Relaxed structures from a DFT study of the ligand transfer O* + NbCl5 → O-NbCl4* + Cl*, which hands Cl to a top Al atom (originally bonded to 3 O) on bare α-Al2O3(0001)

They can include metastable forms and reference structures, such as a clean host or a free molecule. Learned potentials proposed many of the starting structures, and made any amorphous part.

A slab (Al56Cl5NbO84), relaxed in r2SCAN+rVV10 with the first 35 atoms held:
146
Lattice="12.5758 0 0 -6.2879 10.891 0 0 0 25" pbc="T T F"
Al 0.001 0 6
Al 8.085 1.556 6
Al 3.594 3.112 6
Al -0.897 4.668 6
Al 7.187 6.224 6
Al 2.696 7.78 6
Al -1.796 9.335 6
O 11.002 0.59 6.137
O 1.299 1.069 6.137
O 3.871 1.453 6.137
O 6.511 2.146 6.137
O 9.383 2.625 6.137
O -0.621 3.009 6.137
O 2.019 3.702 6.137
O 4.892 4.181 6.137
O 7.464 4.565 6.137
O -2.472 5.258 6.137
O 0.401 5.737 6.137
O 2.972 6.121 6.137
O 5.612 6.814 6.137
O -4.091 7.293 6.137
O -1.519 7.677 6.137
O 1.121 8.369 6.137
O 3.994 8.848 6.137
O 6.565 9.233 6.137
O -3.37 9.925 6.137
O -0.498 10.404 6.137
O 2.074 10.789 6.137
Al 5.391 1.038 7.002
Al 0.899 2.594 7.002
Al 8.984 4.149 7.002
Al 4.492 5.705 7.002
Al 0.001 7.261 7.002
Al -4.491 8.817 7.002
Al 3.594 10.373 7.002
Al 2.696 0.516 7.282
Al 10.782 2.075 7.281
Al 6.288 3.631 7.284
Al 1.796 5.188 7.28
Al -2.693 6.743 7.285
Al 5.389 8.299 7.284
Al 0.898 9.853 7.284
O 4.274 0.066 8.285
O 6.792 0.567 8.287
O 9.6 0.941 8.282
O -0.21 1.611 8.279
O 2.304 2.106 8.275
O 5.105 2.486 8.285
O 7.869 3.178 8.289
O 10.38 3.666 8.281
O 0.612 4.043 8.267
O 3.38 4.731 8.277
O 5.892 5.229 8.286
O 8.689 5.598 8.289
O -1.111 6.287 8.269
O 1.4 6.79 8.269
O 4.212 7.161 8.281
O 6.967 7.842 8.286
O -3.092 8.338 8.283
O -0.29 8.713 8.273
O 2.482 9.402 8.28
O 4.995 9.898 8.283
O -4.778 10.265 8.283
Al 8.096 1.558 9.162
Al 3.586 3.108 9.157
Al -0.896 4.668 9.157
Al 7.179 6.232 9.172
Al 2.693 7.781 9.169
Al -1.795 9.334 9.176
Al -6.284 10.886 9.18
Al 5.39 1.025 9.604
Al 0.899 2.582 9.577
Al 8.994 4.161 9.608
Al 4.479 5.717 9.6
Al 0 7.268 9.578
Al -4.489 8.814 9.593
Al 3.598 10.371 9.587
O -0.606 3.21 10.45
O 2.198 3.574 10.438
O -2.272 5.156 10.44
O 2.963 6.353 10.435
O 8.374 0.122 10.461
O 11.172 0.482 10.484
O 1.125 0.97 10.485
O 3.911 1.68 10.514
O 6.694 2.066 10.486
O 9.162 2.551 10.519
O 4.716 4.066 10.452
O 7.444 4.765 10.493
O 0.225 5.645 10.455
O 5.791 6.664 10.514
O 8.297 7.181 10.475
O -1.508 7.878 10.477
O 1.29 8.269 10.471
O 3.815 8.755 10.477
O 6.573 9.433 10.484
O -3.196 9.812 10.48
O -0.684 10.291 10.451
Al 6.258 3.638 11.322
Al 1.804 5.195 11.42
Al 2.714 0.518 11.493
Al 10.787 2.084 11.47
Al -2.689 6.718 11.465
Al 5.384 8.28 11.492
Al 0.886 9.87 11.46
Al 8.076 1.56 11.742
Al 3.597 3.12 11.739
Al -0.88 4.671 11.72
Al 2.697 7.789 11.746
Al 7.204 6.206 11.766
Al -1.795 9.339 11.755
Al -6.28 10.884 11.763
O 6.931 0.482 12.545
O 3.2 4.667 12.472
O 9.581 1.168 12.633
O -0.387 1.523 12.621
O 2.498 2.02 12.637
O -1.979 3.556 12.565
O 0.64 4.252 12.585
O 8.729 5.722 12.57
O -1.287 6.181 12.616
O 1.58 6.676 12.612
O 4.208 7.353 12.624
O 6.796 7.73 12.616
O -2.918 8.211 12.616
O -0.276 8.926 12.626
O 2.295 9.326 12.605
O 5.162 9.785 12.629
O -4.759 10.467 12.632
O -2.178 10.873 12.607
O 5.188 2.75 12.749
O 5.988 5.066 12.737
Al 0.91 2.597 12.77
O 7.613 3.197 12.801
Al 0.003 7.264 12.768
Al -4.487 8.807 12.795
Al 3.591 10.394 12.781
Al 5.39 0.994 13.085
Al 9.135 4.155 13.143
Al 4.356 5.734 13.107
Nb 6.431 3.806 14.459
Cl 4.205 4.828 15.133
Cl 7.168 5.959 15.105
Cl 5.794 1.408 15.193
Cl 8.907 3.406 15.214
Cl 6.36 3.666 16.896

A slab (Al56Cl5NbO84), relaxed in r2SCAN+rVV10 with the first 35 atoms held:
146
Lattice="12.5758 0 0 -6.2879 10.891 0 0 0 25" pbc="T T F"
Al 0.001 0 6
Al 8.085 1.556 6
Al 3.594 3.112 6
Al -0.897 4.668 6
Al 7.187 6.224 6
Al 2.696 7.78 6
Al -1.796 9.335 6
O 11.002 0.59 6.137
O 1.299 1.069 6.137
O 3.871 1.453 6.137
O 6.511 2.146 6.137
O 9.383 2.625 6.137
O -0.621 3.009 6.137
O 2.019 3.702 6.137
O 4.892 4.181 6.137
O 7.464 4.565 6.137
O -2.472 5.258 6.137
O 0.401 5.737 6.137
O 2.972 6.121 6.137
O 5.612 6.814 6.137
O -4.091 7.293 6.137
O -1.519 7.677 6.137
O 1.121 8.369 6.137
O 3.994 8.848 6.137
O 6.565 9.233 6.137
O -3.37 9.925 6.137
O -0.498 10.404 6.137
O 2.074 10.789 6.137
Al 5.391 1.038 7.002
Al 0.899 2.594 7.002
Al 8.984 4.149 7.002
Al 4.492 5.705 7.002
Al 0.001 7.261 7.002
Al -4.491 8.817 7.002
Al 3.594 10.373 7.002
Al 2.696 0.519 7.283
Al 10.782 2.076 7.285
Al 6.288 3.628 7.274
Al 1.796 5.187 7.284
Al -2.689 6.745 7.286
Al 5.388 8.302 7.285
Al 0.897 9.853 7.281
O 4.275 0.054 8.279
O 6.797 0.545 8.259
O 9.603 0.927 8.274
O -0.216 1.619 8.288
O 2.291 2.117 8.269
O 5.102 2.488 8.261
O 7.873 3.183 8.281
O 10.387 3.677 8.282
O 0.607 4.05 8.282
O 3.376 4.736 8.272
O 5.894 5.239 8.271
O 8.695 5.601 8.286
O -1.114 6.29 8.28
O 1.399 6.788 8.278
O 4.216 7.161 8.297
O 6.965 7.847 8.289
O -3.091 8.346 8.289
O -0.287 8.708 8.28
O 2.486 9.394 8.287
O 5 9.895 8.29
O -4.78 10.27 8.292
Al 8.097 1.537 9.149
Al 3.59 3.108 9.145
Al 7.181 6.227 9.124
Al -0.001 0.006 9.191
Al -0.896 4.678 9.18
Al 2.687 7.778 9.179
Al -1.787 9.327 9.195
Al 5.368 1.002 9.583
Al 0.897 2.598 9.587
Al 9.001 4.145 9.602
Al 4.475 5.725 9.612
Al 0.002 7.274 9.588
Al -4.479 8.849 9.595
Al 3.601 10.365 9.595
O 3.866 1.683 10.431
O 6.715 1.985 10.369
O 4.733 4.102 10.419
O 8.386 0.099 10.486
O 11.176 0.476 10.496
O 1.119 0.983 10.493
O 9.2 2.518 10.454
O -0.613 3.227 10.482
O 2.196 3.608 10.456
O 7.415 4.8 10.478
O -2.296 5.164 10.47
O 0.214 5.66 10.488
O 2.96 6.354 10.457
O 8.326 7.21 10.454
O -1.503 7.888 10.493
O 1.289 8.266 10.496
O 3.823 8.749 10.499
O 6.584 9.43 10.508
O -3.185 9.836 10.503
O -0.682 10.294 10.464
O 5.796 6.665 10.555
Al 6.296 3.494 11.216
Al 2.738 0.557 11.501
Al 10.77 2.097 11.484
Al 1.803 5.2 11.452
Al -2.665 6.755 11.485
Al 5.375 8.28 11.529
Al 0.884 9.894 11.5
Al 7.276 6.308 11.649
Al 8.083 1.575 11.745
Al 3.612 3.156 11.712
Al 0.013 0.008 11.773
Al -0.917 4.671 11.768
Al 2.699 7.794 11.753
Al -1.783 9.405 11.799
O 5.168 2.766 12.451
O 7.635 3.173 12.486
O 4.167 0.072 12.644
O 6.929 0.513 12.601
O 9.59 1.17 12.639
O -0.395 1.542 12.629
O 2.5 2.05 12.618
O -2.059 3.581 12.612
O 0.622 4.266 12.616
O 3.214 4.67 12.557
O 8.658 5.782 12.61
O -1.301 6.203 12.638
O 6.799 7.714 12.642
O -2.92 8.251 12.627
O -0.271 8.935 12.644
O 2.299 9.324 12.628
O 5.173 9.787 12.648
O -4.749 10.49 12.649
O 1.596 6.678 12.653
Al 0.009 7.273 12.746
O 4.205 7.339 12.653
Al 0.911 2.609 12.764
Al -4.496 8.828 12.82
Al 3.595 10.398 12.766
Al 8.956 4.138 13.019
Al 5.422 1.185 13.104
Al 4.133 5.811 13.404
O 5.811 5.126 13.719
Cl 5.64 2.16 15.247
Cl 8.583 3.892 15.313
Nb 6.28 4.698 15.428
Cl 3.838 5.61 15.612
Cl 7.16 6.761 15.897
Cl 5.849 4.259 17.672

A slab (Al56Cl5NbO84), relaxed in r2SCAN+rVV10 with the first 35 atoms held:
146
Lattice="12.5758 0 0 -6.2879 10.891 0 0 0 25" pbc="T T F"
Al 0.001 0 6
Al 8.085 1.556 6
Al 3.594 3.112 6
Al -0.897 4.668 6
Al 7.187 6.224 6
Al 2.696 7.78 6
Al -1.796 9.335 6
O 11.002 0.59 6.137
O 1.299 1.069 6.137
O 3.871 1.453 6.137
O 6.511 2.146 6.137
O 9.383 2.625 6.137
O -0.621 3.009 6.137
O 2.019 3.702 6.137
O 4.892 4.181 6.137
O 7.464 4.565 6.137
O -2.472 5.258 6.137
O 0.401 5.737 6.137
O 2.972 6.121 6.137
O 5.612 6.814 6.137
O -4.091 7.293 6.137
O -1.519 7.677 6.137
O 1.121 8.369 6.137
O 3.994 8.848 6.137
O 6.565 9.233 6.137
O -3.37 9.925 6.137
O -0.498 10.404 6.137
O 2.074 10.789 6.137
Al 5.391 1.038 7.002
Al 0.899 2.594 7.002
Al 8.984 4.149 7.002
Al 4.492 5.705 7.002
Al 0.001 7.261 7.002
Al -4.491 8.817 7.002
Al 3.594 10.373 7.002
Al 2.695 0.522 7.285
Al 10.782 2.07 7.283
Al 6.288 3.628 7.286
Al 1.803 5.186 7.28
Al -2.695 6.743 7.276
Al 5.39 8.3 7.281
Al 0.899 9.854 7.287
O 4.275 0.061 8.29
O 6.791 0.556 8.29
O 9.595 0.931 8.28
O -0.209 1.614 8.274
O 2.307 2.113 8.284
O 5.102 2.484 8.292
O 7.868 3.171 8.284
O 10.377 3.68 8.275
O 0.623 4.052 8.269
O 3.386 4.73 8.277
O 5.89 5.225 8.275
O 8.699 5.601 8.289
O -1.112 6.289 8.267
O 1.4 6.78 8.286
O 4.207 7.158 8.279
O 6.964 7.843 8.269
O -3.091 8.34 8.28
O -0.29 8.712 8.288
O 2.485 9.399 8.275
O 4.997 9.898 8.282
O -4.779 10.268 8.279
Al -0.886 4.67 9.105
Al -0.002 0.005 9.185
Al 8.088 1.551 9.181
Al 3.597 3.117 9.191
Al 7.166 6.221 9.161
Al 2.7 7.782 9.166
Al -1.803 9.337 9.176
Al 5.387 1.03 9.597
Al 0.924 2.574 9.607
Al 8.975 4.136 9.603
Al 4.492 5.697 9.588
Al 0.019 7.271 9.612
Al -4.51 8.848 9.567
Al 3.601 10.371 9.585
O -0.633 3.197 10.389
O 8.256 7.208 10.42
O 8.384 0.093 10.492
O 11.178 0.475 10.484
O 1.125 0.947 10.47
O 3.878 1.644 10.512
O 6.686 2.022 10.489
O 9.205 2.516 10.464
O 2.216 3.596 10.455
O 4.715 4.085 10.493
O 7.467 4.778 10.464
O -2.251 5.19 10.478
O 0.183 5.656 10.5
O 2.985 6.325 10.465
O 5.785 6.69 10.484
O -1.515 7.848 10.474
O 1.324 8.27 10.454
O 3.823 8.757 10.483
O 6.575 9.439 10.479
O -3.195 9.786 10.495
O -0.68 10.283 10.491
Al -2.806 6.775 11.262
Al 2.684 0.522 11.516
Al 10.789 2.061 11.472
Al 6.296 3.619 11.49
Al 1.803 5.195 11.471
Al 5.415 8.299 11.48
Al 0.909 9.828 11.474
Al -0.839 4.541 11.606
Al 2.715 7.771 11.731
Al 0.025 0.023 11.779
Al 8.094 1.561 11.767
Al 3.556 3.099 11.789
Al 7.201 6.185 11.76
Al -1.758 9.289 11.77
O 0.63 4.242 12.507
O 8.808 5.78 12.534
O 6.967 0.431 12.622
O 9.617 1.144 12.634
O -0.368 1.564 12.603
O 5.106 2.682 12.634
O 7.718 3.097 12.613
O -1.995 3.61 12.556
O 3.197 4.641 12.634
O 1.594 6.675 12.588
O 4.238 7.358 12.613
O 6.835 7.726 12.613
O -2.87 8.126 12.579
O -0.254 8.84 12.624
O 2.302 9.28 12.648
O 5.185 9.787 12.627
O -4.749 10.439 12.643
O -2.188 10.818 12.642
O 2.403 2.025 12.664
O 6.09 5.105 12.65
Al 5.388 1.021 12.765
Al 4.508 5.697 12.764
Al -4.434 8.784 12.782
Al 3.603 10.367 12.754
Al 9.013 4.137 13.014
Al 0.854 2.656 13.133
Al 0.312 7.428 13.394
O -0.952 6.119 13.692
Cl 0.193 3.481 15.273
Cl 9.396 4.092 15.323
Nb -1.283 5.623 15.421
Cl 0.623 7.398 15.607
Cl -2.83 7.27 15.828
Cl -0.752 5.401 17.673

A slab (Al56Cl5NbO84), relaxed in r2SCAN+rVV10 with the first 35 atoms held:
146
Lattice="12.5758 0 0 -6.2879 10.891 0 0 0 25" pbc="T T F"
Al 0.001 0 6
Al 8.085 1.556 6
Al 3.594 3.112 6
Al -0.897 4.668 6
Al 7.187 6.224 6
Al 2.696 7.78 6
Al -1.796 9.335 6
O 11.002 0.59 6.137
O 1.299 1.069 6.137
O 3.871 1.453 6.137
O 6.511 2.146 6.137
O 9.383 2.625 6.137
O -0.621 3.009 6.137
O 2.019 3.702 6.137
O 4.892 4.181 6.137
O 7.464 4.565 6.137
O -2.472 5.258 6.137
O 0.401 5.737 6.137
O 2.972 6.121 6.137
O 5.612 6.814 6.137
O -4.091 7.293 6.137
O -1.519 7.677 6.137
O 1.121 8.369 6.137
O 3.994 8.848 6.137
O 6.565 9.233 6.137
O -3.37 9.925 6.137
O -0.498 10.404 6.137
O 2.074 10.789 6.137
Al 5.391 1.038 7.002
Al 0.899 2.594 7.002
Al 8.984 4.149 7.002
Al 4.492 5.705 7.002
Al 0.001 7.261 7.002
Al -4.491 8.817 7.002
Al 3.594 10.373 7.002
Al 2.694 0.517 7.281
Al 10.781 2.072 7.283
Al 6.29 3.63 7.282
Al 1.8 5.189 7.279
Al -2.696 6.742 7.28
Al 5.389 8.3 7.286
Al 0.901 9.854 7.286
O 4.274 0.064 8.284
O 6.793 0.559 8.284
O 9.6 0.936 8.285
O -0.212 1.614 8.283
O 2.3 2.107 8.275
O 5.103 2.483 8.279
O 7.872 3.175 8.289
O 10.381 3.664 8.275
O 0.613 4.046 8.271
O 3.378 4.733 8.273
O 5.893 5.229 8.282
O 8.694 5.601 8.284
O -1.106 6.291 8.263
O 1.403 6.791 8.275
O 4.212 7.162 8.285
O 6.966 7.845 8.281
O -3.09 8.339 8.28
O -0.287 8.712 8.276
O 2.484 9.402 8.286
O 4.994 9.899 8.289
O -4.783 10.268 8.285
Al -0.9 4.673 9.123
Al 12.569 0 9.191
Al 8.097 1.552 9.167
Al 3.585 3.109 9.151
Al 7.179 6.231 9.17
Al 2.698 7.786 9.181
Al -1.796 9.334 9.167
Al 5.387 1.016 9.601
Al 0.898 2.58 9.585
Al 9.003 4.147 9.623
Al 4.484 5.725 9.602
Al 0.02 7.272 9.576
Al -4.503 8.829 9.583
Al 3.602 10.373 9.605
O -0.619 3.207 10.449
O 2.202 3.579 10.441
O 4.714 4.065 10.429
O -2.255 5.168 10.419
O 2.967 6.35 10.445
O 8.37 0.113 10.484
O 11.168 0.486 10.507
O 1.119 0.971 10.488
O 3.902 1.672 10.502
O 6.698 2.045 10.453
O 9.174 2.539 10.518
O 7.467 4.777 10.473
O 0.231 5.652 10.467
O 5.802 6.664 10.511
O 8.292 7.192 10.453
O -1.498 7.865 10.472
O 1.296 8.267 10.482
O 3.819 8.747 10.495
O 6.571 9.429 10.493
O -3.195 9.807 10.47
O -0.683 10.282 10.46
Al 6.272 3.632 11.24
Al 1.835 5.193 11.437
Al -2.721 6.748 11.355
Al 2.702 0.515 11.486
Al 5.394 8.26 11.511
Al 0.892 9.864 11.481
Al 10.743 2.132 11.559
Al -0.835 4.621 11.639
Al 3.599 3.115 11.733
Al -1.79 9.341 11.746
Al 12.564 0.002 11.771
Al 8.081 1.563 11.754
Al 7.234 6.177 11.788
Al 2.71 7.775 11.769
O 3.234 4.662 12.498
O 6.911 0.485 12.587
O -0.394 1.54 12.641
O 2.498 2.016 12.636
O -1.983 3.651 12.631
O 0.659 4.249 12.572
O 8.78 5.789 12.582
O -1.31 6.128 12.648
O 1.57 6.666 12.622
O 4.221 7.313 12.643
O 6.809 7.708 12.636
O -2.906 8.207 12.588
O -0.284 8.898 12.631
O 2.296 9.315 12.625
O 5.162 9.774 12.643
O -4.768 10.463 12.627
O -2.197 10.853 12.608
O 9.577 1.163 12.656
O 5.189 2.713 12.673
O 7.59 3.143 12.674
O 6.041 5.05 12.69
Al 0.916 2.598 12.822
Al -0.002 7.243 12.809
Al -4.481 8.802 12.786
Al 3.592 10.39 12.798
Al 5.35 0.977 13.112
Al 4.418 5.695 13.162
Al -2.568 5.018 13.532
Nb 6.605 3.589 14.169
Cl 4.403 4.75 15.181
Cl 5.377 1.583 15.261
Cl 7.378 5.507 15.255
Cl 8.309 2.562 15.389
Cl -1.906 5.264 15.532

A slab (Al56Cl5NbO84), relaxed in r2SCAN+rVV10 with the first 35 atoms held:
146
Lattice="12.5758 0 0 -6.2879 10.891 0 0 0 25" pbc="T T F"
Al 0.001 0 6
Al 8.085 1.556 6
Al 3.594 3.112 6
Al -0.897 4.668 6
Al 7.187 6.224 6
Al 2.696 7.78 6
Al -1.796 9.335 6
O 11.002 0.59 6.137
O 1.299 1.069 6.137
O 3.871 1.453 6.137
O 6.511 2.146 6.137
O 9.383 2.625 6.137
O -0.621 3.009 6.137
O 2.019 3.702 6.137
O 4.892 4.181 6.137
O 7.464 4.565 6.137
O -2.472 5.258 6.137
O 0.401 5.737 6.137
O 2.972 6.121 6.137
O 5.612 6.814 6.137
O -4.091 7.293 6.137
O -1.519 7.677 6.137
O 1.121 8.369 6.137
O 3.994 8.848 6.137
O 6.565 9.233 6.137
O -3.37 9.925 6.137
O -0.498 10.404 6.137
O 2.074 10.789 6.137
Al 5.391 1.038 7.002
Al 0.899 2.594 7.002
Al 8.984 4.149 7.002
Al 4.492 5.705 7.002
Al 0.001 7.261 7.002
Al -4.491 8.817 7.002
Al 3.594 10.373 7.002
Al 2.694 0.514 7.28
Al 10.783 2.074 7.283
Al 6.291 3.632 7.281
Al 1.795 5.19 7.276
Al -2.693 6.741 7.284
Al 5.39 8.3 7.284
Al 0.899 9.853 7.287
O 4.278 0.067 8.286
O 6.794 0.572 8.3
O 9.601 0.935 8.289
O -0.21 1.607 8.278
O 2.303 2.102 8.272
O 5.108 2.486 8.289
O 7.868 3.174 8.291
O 10.381 3.662 8.278
O 0.614 4.041 8.263
O 3.374 4.735 8.266
O 5.891 5.229 8.285
O 8.69 5.597 8.283
O -1.106 6.289 8.263
O 1.402 6.794 8.27
O 4.207 7.164 8.283
O 6.966 7.842 8.282
O -3.091 8.336 8.277
O -0.287 8.717 8.274
O 2.481 9.406 8.288
O 4.994 9.895 8.286
O -4.78 10.263 8.281
Al 3.575 3.111 9.137
Al -0.892 4.67 9.15
Al 8.106 1.559 9.176
Al 7.184 6.234 9.17
Al 2.685 7.787 9.179
Al -1.795 9.331 9.169
Al 6.29 10.881 9.182
Al 5.393 1.02 9.607
Al 0.893 2.578 9.58
Al 9.011 4.152 9.617
Al 4.469 5.74 9.588
Al 0.006 7.265 9.584
Al -4.491 8.81 9.589
Al 3.597 10.368 9.6
O -0.607 3.206 10.439
O 2.197 3.571 10.434
O 4.679 4.074 10.411
O -2.262 5.163 10.417
O 0.235 5.638 10.447
O 2.96 6.351 10.44
O 8.365 0.122 10.493
O 11.174 0.477 10.492
O 1.126 0.961 10.479
O 3.912 1.679 10.51
O 6.706 2.08 10.52
O 9.159 2.533 10.517
O 7.46 4.757 10.479
O 5.797 6.658 10.507
O 8.296 7.178 10.469
O -1.506 7.882 10.465
O 1.293 8.27 10.481
O 3.816 8.749 10.491
O 6.574 9.421 10.49
O -3.194 9.808 10.462
O -0.672 10.298 10.467
Al 6.212 3.683 11.204
Al 1.809 5.192 11.432
Al -2.688 6.711 11.448
Al 2.703 0.503 11.477
Al 10.783 2.091 11.484
Al 5.391 8.26 11.503
Al 0.891 9.87 11.488
Al 3.575 3.112 11.711
Al -0.874 4.654 11.702
Al -1.793 9.319 11.739
Al 8.104 1.568 11.779
Al 7.223 6.184 11.777
Al 2.702 7.775 11.762
Al 6.291 10.878 11.766
O -2.009 3.562 12.518
O 3.227 4.651 12.482
O 6.931 0.517 12.631
O -0.378 1.521 12.623
O 2.507 2.013 12.634
O 0.649 4.24 12.576
O 8.744 5.741 12.568
O -1.284 6.174 12.588
O 1.577 6.668 12.62
O 4.218 7.319 12.632
O 6.799 7.702 12.641
O -2.915 8.206 12.602
O -0.277 8.92 12.633
O 2.297 9.316 12.625
O 5.169 9.767 12.637
O -4.761 10.454 12.625
O -2.198 10.844 12.579
O 9.6 1.149 12.651
O 5.278 2.728 12.675
O 6.023 5.021 12.664
Al 0.916 2.592 12.816
Al 0 7.253 12.805
Al -4.486 8.792 12.792
Al 3.601 10.377 12.806
Al 5.339 0.958 13.1
O 7.829 3.211 13.073
Al 4.408 5.699 13.126
Al 9.388 4.386 13.433
Nb 6.436 3.563 14.305
Cl 4.995 1.554 15.199
Cl 4.272 4.784 15.171
Cl 7.241 5.534 15.236
Cl -2.275 4.606 15.355
Cl 7.725 2.566 15.956

A slab (Al56Cl5NbO84), relaxed in r2SCAN+rVV10 with the first 35 atoms held:
146
Lattice="12.5758 0 0 -6.2879 10.891 0 0 0 25" pbc="T T F"
Al 0.001 0 6
Al 8.085 1.556 6
Al 3.594 3.112 6
Al -0.897 4.668 6
Al 7.187 6.224 6
Al 2.696 7.78 6
Al -1.796 9.335 6
O 11.002 0.59 6.137
O 1.299 1.069 6.137
O 3.871 1.453 6.137
O 6.511 2.146 6.137
O 9.383 2.625 6.137
O -0.621 3.009 6.137
O 2.019 3.702 6.137
O 4.892 4.181 6.137
O 7.464 4.565 6.137
O -2.472 5.258 6.137
O 0.401 5.737 6.137
O 2.972 6.121 6.137
O 5.612 6.814 6.137
O -4.091 7.293 6.137
O -1.519 7.677 6.137
O 1.121 8.369 6.137
O 3.994 8.848 6.137
O 6.565 9.233 6.137
O -3.37 9.925 6.137
O -0.498 10.404 6.137
O 2.074 10.789 6.137
Al 5.391 1.038 7.002
Al 0.899 2.594 7.002
Al 8.984 4.149 7.002
Al 4.492 5.705 7.002
Al 0.001 7.261 7.002
Al -4.491 8.817 7.002
Al 3.594 10.373 7.002
Al 2.694 0.514 7.281
Al 10.783 2.074 7.283
Al 6.291 3.632 7.281
Al 1.795 5.19 7.276
Al -2.693 6.741 7.284
Al 5.39 8.3 7.284
Al 0.899 9.853 7.287
O 4.278 0.067 8.286
O 6.795 0.572 8.3
O 9.601 0.936 8.289
O -0.21 1.607 8.278
O 2.303 2.102 8.272
O 5.108 2.487 8.289
O 7.868 3.174 8.292
O 10.38 3.661 8.278
O 0.614 4.041 8.263
O 3.374 4.736 8.266
O 5.891 5.229 8.285
O 8.689 5.597 8.284
O -1.107 6.289 8.263
O 1.402 6.794 8.27
O 4.207 7.165 8.283
O 6.966 7.842 8.282
O -3.091 8.336 8.277
O -0.287 8.717 8.274
O 2.481 9.406 8.288
O 4.994 9.895 8.286
O -4.78 10.263 8.281
Al 3.575 3.112 9.137
Al 8.106 1.56 9.174
Al -0.892 4.669 9.15
Al 7.184 6.234 9.17
Al 2.685 7.787 9.179
Al -1.794 9.33 9.17
Al 6.29 10.881 9.182
Al 5.393 1.02 9.607
Al 0.892 2.578 9.581
Al 9.01 4.153 9.618
Al 4.469 5.74 9.587
Al 0.006 7.265 9.584
Al -4.49 8.81 9.59
Al 3.598 10.368 9.599
O -0.607 3.205 10.439
O 2.197 3.57 10.434
O 4.677 4.075 10.41
O -2.262 5.163 10.417
O 0.235 5.638 10.448
O 2.96 6.352 10.44
O 8.365 0.121 10.492
O 11.174 0.476 10.492
O 1.126 0.961 10.479
O 3.913 1.68 10.51
O 6.707 2.081 10.521
O 9.158 2.533 10.52
O 7.46 4.755 10.481
O 5.797 6.658 10.506
O 8.296 7.177 10.469
O -1.506 7.881 10.465
O 1.293 8.27 10.48
O 3.817 8.749 10.491
O 6.575 9.422 10.489
O -3.193 9.808 10.462
O -0.671 10.298 10.466
Al 6.208 3.684 11.204
Al 1.809 5.192 11.432
Al -2.688 6.711 11.449
Al 2.705 0.503 11.478
Al 10.784 2.092 11.486
Al 5.393 8.26 11.502
Al 0.89 9.868 11.487
Al 3.576 3.113 11.712
Al -0.875 4.654 11.703
Al -1.792 9.32 11.739
Al 8.105 1.561 11.775
Al 7.224 6.183 11.778
Al 2.703 7.775 11.762
Al 6.292 10.878 11.766
O -2.009 3.562 12.52
O 3.227 4.652 12.48
O 6.933 0.515 12.629
O 9.601 1.147 12.65
O -0.377 1.52 12.624
O 2.508 2.013 12.635
O 0.649 4.24 12.577
O 8.746 5.738 12.568
O -1.284 6.173 12.589
O 1.577 6.667 12.62
O 4.218 7.319 12.631
O 6.8 7.703 12.639
O -2.914 8.206 12.602
O -0.276 8.919 12.633
O 2.298 9.316 12.624
O 5.172 9.766 12.637
O -4.76 10.454 12.626
O -2.195 10.846 12.578
O 5.281 2.731 12.675
O 6.023 5.022 12.662
Al 0.916 2.592 12.817
Al 0 7.253 12.806
Al -4.486 8.792 12.795
Al 3.604 10.374 12.801
Al 5.343 0.962 13.098
O 7.836 3.209 13.114
Al 4.407 5.699 13.126
Al 9.389 4.385 13.438
Nb 6.434 3.581 14.32
Cl 5.012 1.546 15.199
Cl 4.263 4.785 15.172
Cl 7.223 5.58 15.22
Cl -2.286 4.602 15.363
Cl 7.675 2.648 16.04
